Relaxed structures from a DFT study of the recoil ejection of O from the surface of initially bare W(110), then modified (added O: 3.5 per nm²)

They can include metastable forms, forms that only their symmetry keeps from distorting, and reference structures, such as a clean host or a free molecule. Many lattices were held, and may come from another functional. Learned potentials proposed many of the starting structures, and made any amorphous part.

A slab (3 O and 60 W atoms), relaxed in r2SCAN with the first 24 atoms held:
63
Lattice="10.4849 0 0 -3.8127 8.0879 0 0 0 24.1" pbc="T T F"
W 1.43 0.674 2
W 6.672 0.674 2
W -0.953 2.022 2
W 4.289 2.022 2
W 1.906 3.37 2
W 7.149 3.37 2
W -0.477 4.718 2
W 4.766 4.718 2
W -2.86 6.066 2
W 2.383 6.066 2
W 0 7.414 2
W 5.242 7.414 2
W 0 0 4.235
W 5.242 0 4.235
W 2.86 1.348 4.235
W 8.102 1.348 4.235
W 0.477 2.696 4.235
W 5.719 2.696 4.235
W -1.906 4.044 4.235
W 3.336 4.044 4.235
W 0.953 5.392 4.235
W 6.196 5.392 4.235
W -1.43 6.74 4.235
W 3.813 6.74 4.235
W 1.426 0.672 6.475
W 6.677 0.662 6.458
W -0.957 2.03 6.463
W 4.293 2.021 6.474
W 1.911 3.358 6.458
W 7.145 3.368 6.475
W -0.473 4.717 6.474
W 4.762 4.726 6.463
W -2.855 6.054 6.458
W 2.379 6.064 6.475
W -0.004 7.422 6.463
W 5.246 7.413 6.474
W 2.858 1.338 8.702
W 8.099 1.343 8.723
W 0.49 2.692 8.725
W 5.722 2.674 8.668
W 3.333 4.039 8.723
W 8.577 4.034 8.702
W 0.956 5.37 8.668
W 6.209 5.388 8.725
W -1.433 6.735 8.723
W 3.811 6.73 8.702
W 1.443 8.084 8.725
W 6.675 8.066 8.668
W 9.584 1.908 10.791
W 4.818 4.604 10.791
W 0.052 7.3 10.791
W 1.427 0.669 10.922
W 6.65 0.747 10.886
W 4.307 2.004 10.927
W 1.884 3.443 10.886
W 7.146 3.365 10.922
W -0.459 4.7 10.927
W -2.881 6.139 10.886
W 2.38 6.061 10.922
W 5.26 7.396 10.927
O 2.609 1.87 12.076
O 8.328 4.566 12.076
O 3.563 7.262 12.076
